Relaxed structures from a DFT study of the asymmetric 48.6° grain boundary (2 -5 0)/(-14 -1 8) (Σ87) in L12 Al3Sc

They can include metastable forms and reference structures, such as a clean host or a free molecule. Learned potentials proposed many of the starting structures, and made any amorphous part.

A form of the boundary (378 Al and 126 Sc atoms), relaxed in r2SCAN:
504
Lattice="12.2598 0 -0.0072 0 22.0071 0.0043 -0.3638 -3.9013 32.8763" pbc="T T T"
Al 6.13 0 0
Al 10.223 -0.004 0.013
Sc 0 11.004 0
Sc 8.168 11.005 0.004
Al 2.051 6.443 0.361
Al 6.138 6.445 0.36
Al 10.206 6.444 0.371
Al -0.001 17.461 0.39
Al 4.083 17.454 0.396
Al 8.168 17.454 0.393
Sc 0.003 1.903 0.763
Sc 4.083 1.903 0.754
Sc 8.178 1.896 0.754
Al 2.049 12.897 0.764
Al 6.125 12.9 0.768
Al 10.212 12.899 0.771
Al -0.006 8.345 1.134
Al 4.099 8.346 1.129
Al 8.172 8.344 1.138
Al 6.123 19.347 1.149
Al 2.039 19.363 1.151
Al 10.215 19.357 1.159
Al 2.046 3.788 1.526
Al 6.135 3.792 1.505
Al 10.213 3.791 1.503
Sc 0.013 14.801 1.518
Sc 4.092 14.794 1.529
Sc 8.146 14.796 1.543
Al 2.048 10.239 1.894
Al 6.133 10.242 1.911
Al 10.213 10.249 1.909
Al 8.188 21.245 1.904
Al -0.006 21.252 1.923
Al 4.08 21.262 1.906
Sc -0.001 5.689 2.241
Sc 4.098 5.693 2.256
Sc 8.164 5.685 2.274
Al 2.058 16.706 2.305
Al 6.103 16.704 2.32
Al 10.205 16.692 2.281
Al 2.035 1.107 2.633
Al 6.133 1.136 2.659
Al 10.238 1.127 2.678
Al 0.002 12.141 2.658
Al 4.087 12.134 2.661
Al 8.176 12.133 2.674
Al 2.044 7.571 3.049
Al 6.134 7.583 3.021
Al 10.214 7.571 3.05
Sc 0.004 18.597 3.041
Sc 4.066 18.615 3.043
Sc 8.159 18.593 3.051
Al 8.168 3.017 3.397
Al 4.119 3.051 3.43
Al 10.214 14.029 3.402
Al 2.062 14.054 3.421
Al -0.029 3.052 3.466
Al 6.111 14.044 3.461
Sc 0 9.479 3.79
Sc 4.098 9.464 3.816
Sc 8.172 9.482 3.826
Al 2.032 20.495 3.817
Al 6.111 20.492 3.763
Al 10.243 20.488 3.852
Al 10.244 4.879 4.146
Al 0.008 15.95 4.143
Al 2.04 4.934 4.169
Al 6.105 4.913 4.195
Al 8.125 15.946 4.208
Al 4.095 15.976 4.244
Sc 0.01 0.403 4.628
Sc 4.056 0.422 4.577
Sc 8.222 0.381 4.554
Al 2.048 11.378 4.556
Al 6.13 11.371 4.616
Al 10.234 11.381 4.592
Al -0.019 6.772 4.941
Al 4.115 6.769 4.927
Al 10.194 17.847 4.92
Al 2.052 2.387 5.026
Al 8.146 6.828 4.957
Al 2.101 17.891 5.062
Al 5.988 17.86 5.081
Al 6.115 2.246 5.326
Sc 4.083 13.248 5.297
Sc 0.037 13.314 5.298
Sc 8.171 13.269 5.304
Al 10.228 2.269 5.396
Al 2.011 8.712 5.689
Al 6.151 8.692 5.743
Al 10.241 8.724 5.702
Al 8.141 19.739 5.669
Al 0.023 19.75 5.804
Al 4.038 19.791 5.768
Sc 8.126 4.155 5.986
Al 10.196 15.172 5.975
Al 2.128 15.289 6.1
Al 6.197 -0.468 6.26
Sc 4.066 4.094 6.277
Al 6.034 15.236 6.267
Sc 0.148 4.033 6.367
Al 2.019 -0.59 6.498
Al 0.058 10.601 6.479
Al 4.054 10.61 6.485
Al 8.192 10.674 6.538
Al 10.19 6.036 6.567
Al 2.029 6.151 6.591
Al 10.28 -0.313 6.693
Sc -0.032 17.022 6.725
Sc 8.089 17.13 6.822
Al 6.175 6.034 6.913
Al 7.977 1.546 7.212
Al 2.039 12.49 7.187
Al 10.284 12.601 7.221
Al 2.362 1.89 7.485
Sc 4.068 7.831 7.521
Al 6.213 12.535 7.526
Al 10.133 19.116 7.464
Sc 8.285 7.961 7.694
Sc 12.139 7.784 7.768
Al 5.727 19.001 7.788
Al 10.01 3.39 7.899
Al 3.97 14.365 7.85
Al 8.266 14.391 7.947
Al 0.169 14.418 8.041
Sc 2.112 18.914 8.031
Al 12.002 1.417 8.058
Sc 4.369 -0.183 8.212
Al 6.398 3.592 8.159
Al 5.97 9.792 8.24
Al 10.331 10.11 8.159
Al 2.043 9.733 8.275
Al 10.161 16.157 8.435
Sc 7.961 20.873 8.355
Al 2.31 4.64 8.638
Al 4.069 16.955 8.765
Al 10.081 5.973 9.122
Al 1.753 -0.469 9.198
Al 9.463 1.152 9.319
Al 4.368 2.626 9.315
Al 8.035 10.623 9.336
Sc 0.288 11.694 9.306
Sc 3.841 11.779 9.275
Al 11.708 18.238 9.3
Al 1.398 16.439 9.411
Al 12.035 4.163 9.497
Al 7.447 5.689 9.547
Sc 6.015 15.077 9.592
Al 2.196 7.262 9.682
Al 10.464 13.752 9.672
Sc 11.296 -0.944 9.938
Al 6.593 0.917 9.927
Sc 8.747 18.168 9.901
Al 3.938 19.656 10.008
Al 10.031 8.554 10.134
Al 4.289 8.918 10.091
Sc 1.757 2.227 10.296
Sc 4.541 5.445 10.388
Al 7.923 13.185 10.372
Al 9.307 3.744 10.467
Al 3.274 14.619 10.461
Al 12.064 6.824 10.719
Al 5.982 17.758 10.682
Sc 7.134 8.311 10.845
Al 10.706 16.242 10.897
Al 1.263 19.327 10.88
Al 3.878 0.327 11.004
Al 2.139 10.012 10.977
Al 8.728 -1.242 11.082
Al 6.614 3.409 11.102
Al 11.364 1.827 11.176
Sc 9.966 11.358 11.173
Sc 0.513 14.356 11.339
Al 1.826 4.942 11.407
Al 5.321 12.886 11.38
Al 7.992 15.904 11.558
Sc 3.251 17.351 11.598
Al 9.306 6.396 11.691
Al 12 9.431 11.825
Al 10.735 18.913 11.843
Sc 5.985 20.479 11.759
Al 1.125 -0.067 11.945
Al 7.272 10.958 12.048
Al 2.55 12.472 12.012
Sc 8.643 1.472 12.09
Al 3.896 3.03 12.099
Al 4.72 7.698 12.189
Sc 11.396 4.497 12.37
Al 6.681 5.942 12.405
Al 10.034 13.988 12.358
Al 5.273 15.502 12.409
Al 0.515 17.024 12.491
Sc 1.876 7.568 12.645
Al 7.976 18.543 12.665
Al 3.254 20.053 12.745
Al 9.31 9.059 12.781
Sc 4.532 10.498 12.792
Al 10.718 -0.444 12.853
Al 5.925 1.111 12.889
Al 12.11 12.054 12.924
Al 1.167 2.614 13.088
Sc 7.324 13.623 13.216
Al 8.678 4.106 13.254
Al 3.84 5.536 13.346
Al 2.549 15.117 13.26
Al 11.387 7.175 13.502
Sc 10.013 16.657 13.53
Al 5.28 18.162 13.511
Al 7.969 -0.807 13.746
Al 6.661 8.708 13.69
Sc 0.511 19.667 13.669
Sc 3.221 0.728 13.817
Al 1.83 10.205 13.788
Al 9.334 11.708 13.934
Al 10.704 2.213 13.983
Al 4.574 13.223 14.036
Sc 5.949 3.73 14.071
Al 12.085 14.745 14.17
Al 1.153 5.273 14.256
Al 7.287 16.275 14.326
Sc 8.667 6.768 14.424
Al 2.558 17.781 14.411
Al 5.273 -1.176 14.613
Al 3.861 8.332 14.605
Al 10.026 19.313 14.569
Al 0.489 0.33 14.742
Sc 11.374 9.826 14.671
Al 6.599 11.338 14.819
Al 7.973 1.843 14.867
Sc 1.851 12.852 14.897
Al 3.214 3.351 14.99
Al 9.34 14.376 15.112
Al 10.707 4.876 15.166
Al 5.923 6.401 15.245
Sc 4.573 15.889 15.209
Al -0.167 17.404 15.332
Al 1.154 7.918 15.412
Al 2.551 -1.569 15.523
Sc 7.298 18.926 15.457
Al 8.668 9.433 15.565
Sc 10.01 -0.05 15.661
Al 5.266 1.461 15.738
Al 3.896 10.962 15.657
Al 11.396 12.478 15.811
Sc 0.487 2.978 15.893
Al 7.98 4.498 16.04
Al 6.605 13.987 15.981
Al 1.859 15.504 16.08
Sc 3.206 6.012 16.158
Al 10.713 7.528 16.311
Al 9.336 17.034 16.256
Al 4.583 18.544 16.311
Al 12.068 -1.947 16.431
Sc 5.938 9.056 16.438
Al 7.294 -0.431 16.566
Al 2.541 1.078 16.621
Al 1.164 10.584 16.566
Sc 8.671 12.1 16.719
Al 10.018 2.609 16.796
Al 3.897 13.614 16.837
Al 5.271 4.125 16.896
Sc 11.389 15.135 16.984
Al 0.481 5.634 17.066
Al 6.611 16.651 17.139
Al 7.981 7.15 17.22
Sc 1.866 18.162 17.216
Al 3.209 8.679 17.312
Sc 4.579 -0.814 17.419
Al 9.326 19.682 17.354
Al 12.043 0.708 17.545
Al 10.723 10.194 17.465
Al 5.954 11.711 17.632
Sc 7.303 2.223 17.668
Al 1.169 13.236 17.71
Al 2.536 3.736 17.765
Al 8.662 14.761 17.887
Sc 10.026 5.26 17.98
Al 3.903 16.27 18.01
Al 5.278 6.774 18.058
Al 11.387 17.782 18.135
Sc 0.502 8.286 18.206
Al 1.851 -1.201 18.308
Al 8.015 9.781 18.272
Al 6.603 19.289 18.264
Al 9.319 0.331 18.466
Sc 3.209 11.344 18.453
Al 4.59 1.837 18.551
Al 10.723 12.839 18.621
Al 12.051 3.367 18.699
Al 7.303 4.889 18.84
Sc 5.927 14.382 18.806
Al 2.543 6.404 18.942
Al 1.172 15.899 18.894
Al 10.047 7.907 19.089
Sc 8.656 17.385 19.059
Al 3.907 18.919 19.13
Sc 11.365 -1.555 19.208
Al 5.216 9.404 19.187
Sc 1.863 1.455 19.347
Al 6.597 -0.049 19.366
Al 0.489 10.937 19.375
Al 8.037 12.576 19.531
Al 9.328 2.995 19.617
Al 3.198 14.006 19.623
Sc 4.552 4.489 19.661
Al 10.709 15.498 19.789
Al 12.027 6.058 19.946
Al 5.951 17.001 19.988
Al 1.158 18.556 20.024
Al 8.622 -1.941 20.132
Sc 7.345 7.614 20.085
Al 2.566 9.053 20.096
Al 3.901 -0.431 20.212
Sc 10.001 10.544 20.232
Al 11.361 1.088 20.386
Al 6.603 2.61 20.467
Al 1.843 4.124 20.519
Al 5.196 12.171 20.471
Sc 0.481 13.615 20.507
Al 7.156 10.414 20.688
Al 4.604 7.154 20.829
Al 7.981 15.083 20.778
Sc 3.234 16.64 20.787
Al 9.327 5.641 20.865
Al 10.752 18.18 20.932
Al 1.141 -0.801 21.034
Sc 5.892 -2.367 21.118
Al -0.124 8.682 21.052
Al 2.571 11.717 21.186
Sc 8.626 0.761 21.279
Al 3.884 2.208 21.319
Sc 11.363 3.757 21.538
Al 6.556 5.227 21.497
Al 10.05 13.17 21.469
Sc 1.91 6.754 21.704
Al 0.512 16.286 21.701
Al 5.262 14.703 21.774
Al 3.148 19.355 21.795
Al 9.737 8.1 21.9
Al 7.999 17.785 21.872
Al 10.613 -1.215 21.997
Al 1.171 1.87 21.98
Sc 4.742 9.801 22.032
Al 5.895 0.354 22.194
Al -0.188 11.288 22.157
Al 8.603 3.493 22.416
Al 2.569 14.368 22.41
Al 3.953 4.928 22.505
Sc 7.336 12.667 22.489
Sc 10.119 15.885 22.581
Al 1.846 9.558 22.742
Al 7.588 9.195 22.786
Al 7.938 -1.544 22.869
Al 5.283 17.195 22.95
Sc 0.58 19.056 22.939
Sc 3.13 -0.056 22.976
Al 1.413 4.36 23.204
Al 9.681 10.85 23.195
Sc 5.862 3.035 23.285
Al 4.429 12.423 23.33
Al -0.158 13.949 23.38
Al 10.479 1.673 23.465
Al 3.841 7.49 23.541
Al 0.169 -0.126 23.576
Sc 8.035 6.333 23.601
Sc 11.589 6.418 23.571
Al 7.509 15.486 23.562
Al 2.413 16.96 23.558
Al 10.123 18.581 23.678
Al 1.796 12.139 23.755
Al 7.807 1.158 24.112
Al 9.567 13.472 24.239
Al 1.715 1.956 24.441
Sc 3.916 -2.76 24.522
Al 5.906 8.32 24.637
Al 9.833 8.379 24.602
Al 1.545 8.002 24.717
Al 5.478 14.52 24.718
Sc 7.508 18.296 24.665
Sc 9.765 -0.802 24.846
Al 11.708 3.694 24.836
Al -0.125 16.696 24.818
Al 3.61 3.721 24.93
Al 7.907 3.747 25.026
Al 1.867 14.722 24.977
Al 6.15 -0.889 25.089
Sc -0.262 10.328 25.108
Sc 3.592 10.151 25.182
Al 1.743 -1.004 25.413
Al 5.664 5.577 25.351
Sc 7.808 10.281 25.356
Al 9.514 16.222 25.392
Al 1.592 5.511 25.656
Al 9.837 5.622 25.69
Al 3.899 16.567 25.665
Al 5.701 12.078 25.964
Sc 3.788 0.982 26.055
Sc 11.909 1.09 26.152
Al 1.596 18.425 26.184
Al 3.685 7.439 26.339
Al 9.848 11.961 26.286
Al 1.686 12.076 26.309
Al 7.823 7.502 26.392
Al 11.819 7.511 26.398
Al 9.858 18.702 26.379
Sc 11.728 14.079 26.509
Al 5.842 2.876 26.61
Sc 7.81 14.019 26.6
Al 5.68 18.581 26.617
Al 9.749 2.823 26.776
Al 1.68 2.94 26.902
Sc 3.751 13.957 26.891
Al 7.839 -1.679 27.109
Al 11.854 -1.638 27.073
Al 5.725 9.42 27.133
Al 3.736 -1.627 27.208
Al 1.635 9.388 27.175
Al 9.866 9.4 27.188
Al 1.649 15.843 27.48
Sc 3.705 4.843 27.573
Sc 11.84 4.799 27.579
Sc 7.794 4.864 27.58
Al 5.762 15.866 27.551
Al 9.776 0.221 27.815
Al 5.889 0.252 27.796
Al 3.731 11.284 27.92
Al 11.895 11.341 27.936
Al 9.825 15.725 27.85
Al 1.683 0.266 27.957
Al 7.762 11.344 27.95
Sc 11.867 17.709 28.248
Al 1.642 6.731 28.285
Al 5.747 6.741 28.261
Al 9.828 6.734 28.321
Sc 3.654 17.731 28.323
Sc 7.821 17.691 28.3
Al 7.782 2.136 28.633
Al 3.751 2.167 28.669
Al 11.869 2.162 28.734
Al 1.633 13.233 28.731
Al 5.772 13.199 28.682
Al 9.837 13.178 28.708
Al 1.633 -2.376 29.025
Al 5.765 -2.38 29.113
Al 9.844 -2.383 29.06
Sc 3.705 8.63 29.05
Sc 7.779 8.648 29.061
Sc 11.877 8.633 29.087
Al 5.765 4.069 29.416
Al 7.757 15.061 29.446
Al 11.906 15.06 29.411
Al 1.662 4.084 29.475
Al 9.815 4.058 29.455
Al 3.709 15.095 29.48
Sc 3.718 -0.481 29.826
Sc 7.81 -0.502 29.834
Sc 11.872 -0.485 29.836
Al 1.662 10.541 29.827
Al 9.832 10.542 29.827
Al 5.742 10.529 29.855
Al 3.701 5.98 30.203
Al 7.789 5.978 30.215
Al 11.875 5.971 30.219
Al 1.639 16.985 30.199
Al 5.744 16.976 30.218
Al 9.842 17.005 30.244
Al 1.672 1.42 30.596
Al 5.774 1.409 30.557
Al 9.818 1.406 30.572
Sc 3.713 12.427 30.602
Sc 7.779 12.419 30.621
Sc 11.877 12.423 30.635
Al 3.689 -3.133 30.973
Al 7.797 -3.15 30.971
Al 11.882 -3.139 30.953
Al 1.664 7.863 30.968
Al 5.743 7.87 30.965
Al 9.828 7.873 30.982
Sc 3.73 3.316 31.334
Sc 7.785 3.318 31.348
Sc 11.863 3.311 31.359
Al 1.663 14.321 31.374
Al 5.742 14.32 31.372
Al 9.831 14.324 31.35
Al 9.838 -1.251 31.726
Al 1.662 -1.245 31.718
Al 5.754 -1.235 31.727
Al 3.705 9.768 31.739
Al 7.777 9.766 31.748
Al 11.882 9.768 31.743
Al 1.665 5.213 32.106
Al 5.752 5.212 32.109
Al 9.828 5.215 32.112
Sc 3.698 16.216 32.122
Sc 7.793 16.209 32.123
Sc 11.874 16.21 32.114
Al 3.709 0.659 32.484
Al 7.793 0.659 32.481
Al 11.878 0.651 32.486
Al 1.67 11.668 32.506
Al 5.738 11.667 32.517
Al 9.826 11.67 32.516
Al 1.653 -3.891 32.86
Sc 3.708 7.107 32.873
